Relaxed crystal structures

IrIBr2 (C2/m), relaxed in r2SCAN+rVV10:
{"group": "C2/m", "cell": {"a": 6.408, "b": 11.501, "c": 6.42, "beta": 106.61}, "sites": [["Ir", "4g", 0, 0.1687, 0], ["I", "4i", 0.2243, 0, 0.2412], ["Br", "8j", 0.2432, 0.3219, 0.2275]]}

ZrIBr (Pnma), relaxed in r2SCAN+rVV10:
{"group": "Pnma", "cell": {"a": 6.581, "b": 3.63, "c": 14.527}, "sites": [["Zr", "4c", 0.195, 0.25, 0.0032], ["I", "4c", 0.4192, 0.25, 0.6529], ["Br", "4c", 0.0773, 0.25, 0.3976]]}

ZrIBr (Pnma), relaxed in r2SCAN+rVV10:
{"group": "Pnma", "cell": {"a": 6.686, "b": 3.627, "c": 14.526}, "sites": [["Zr", "4c", 0.1869, 0.25, 0.0033], ["Br", "4c", 0.4188, 0.25, 0.6396], ["I", "4c", 0.0782, 0.25, 0.3831]]}

HfIBr (Pnma), relaxed in r2SCAN+rVV10:
{"group": "Pnma", "cell": {"a": 6.488, "b": 3.568, "c": 14.616}, "sites": [["Hf", "4c", 0.1908, 0.25, 0.0035], ["I", "4c", 0.4194, 0.25, 0.6538], ["Br", "4c", 0.0759, 0.25, 0.3995]]}

Ba3IrBr3 (Pm-3m), relaxed in r2SCAN+rVV10:
{"group": "Pm-3m", "cell": {"a": 6.39}, "sites": [["Ir", "1a", 0, 0, 0], ["Ba", "3d", 0.5, 0, 0], ["Br", "3c", 0, 0.5, 0.5]]}

La2IBr2 (C2/m), relaxed in r2SCAN+rVV10:
{"group": "C2/m", "cell": {"a": 16.778, "b": 4.277, "c": 11.132, "beta": 116.66}, "sites": [["La", "4i", 0.0893, 0, 0.9487], ["La", "4i", 0.6398, 0, 0.2964], ["Br", "4i", 0.7285, 0, 0.1157], ["I", "4i", 0.447, 0, 0.2903], ["Br", "4i", 0.1597, 0, 0.5119]]}

La2IBr2 (C2/m), relaxed in r2SCAN+rVV10:
{"group": "C2/m", "cell": {"a": 16.387, "b": 4.268, "c": 11.44, "beta": 116.38}, "sites": [["La", "4i", 0.091, 0, 0.9505], ["La", "4i", 0.6368, 0, 0.2881], ["Br", "4i", 0.7315, 0, 0.1164], ["Br", "4i", 0.4442, 0, 0.255], ["I", "4i", 0.1424, 0, 0.5136]]}

ZrIBr (P21/m), relaxed in r2SCAN+rVV10:
{"group": "P2_1/m", "cell": {"a": 6.674, "b": 3.626, "c": 14.517, "beta": 96.51}, "sites": [["Zr", "2e", 0.1915, 0.25, 0.0038], ["Zr", "2e", 0.6893, 0.25, 0.4979], ["I", "2e", 0.1143, 0.75, 0.155], ["I", "2e", 0.6048, 0.25, 0.1176], ["Br", "2e", 0.4466, 0.25, 0.6388], ["Br", "2e", 0.0552, 0.25, 0.3975]]}

La4IrBr5 (C2/m), relaxed in r2SCAN+rVV10:
{"group": "C2/m", "cell": {"a": 18.93, "b": 4.238, "c": 8.819, "beta": 106.65}, "sites": [["Ir", "2a", 0, 0, 0], ["La", "4i", 0.5031, 0, 0.2263], ["La", "4i", 0.1522, 0, 0.092], ["Br", "4i", 0.6742, 0, 0.3525], ["Br", "4i", 0.6707, 0, 0.8414], ["Br", "2c", 0, 0, 0.5]]}

ZrIBr (Pmn21), relaxed in r2SCAN+rVV10:
{"group": "Pmn2_1", "cell": {"a": 3.624, "b": 6.677, "c": 14.408}, "sites": [["Zr", "2a", 0, 0.8857, 0.003], ["Zr", "2a", 0, 0.4948, 0.4968], ["I", "2a", 0, 0.2259, 0.6538], ["I", "2a", 0, 0.2709, 0.1166], ["Br", "2a", 0, 0.6123, 0.8595], ["Br", "2a", 0, 0.8857, 0.3958]]}

ZrIBr2 (Pmmn), relaxed in r2SCAN+rVV10:
{"group": "Pmmn", "origin": 2, "cell": {"a": 6.385, "b": 11.764, "c": 7.187}, "sites": [["Zr", "4f", 0.0145, 0.25, 0.2562], ["I", "2a", 0.25, 0.25, 0.5967], ["I", "2b", 0.25, 0.75, 0.0783], ["Br", "4e", 0.25, 0.4133, 0.1031], ["Br", "4e", 0.25, 0.5901, 0.6014]]}

ZrIBr (R3m), relaxed in r2SCAN+rVV10:
{"group": "R3m", "cell": {"a": 3.677, "c": 21.405}, "sites": [["Zr", "3a", 0, 0, 0], ["I", "3a", 0, 0, 0.7591], ["Br", "3a", 0, 0, 0.5832]]}

ZrIBr (R-3), relaxed in r2SCAN+rVV10:
{"group": "R-3", "cell": {"a": 14.236, "c": 9.673}, "sites": [["Zr", "18f", 0.1483, 0.0427, 0.1341], ["I", "18f", 0.3206, 0.2348, -0.0059], ["Br", "18f", 0.1213, 0.1695, 0.3159]]}
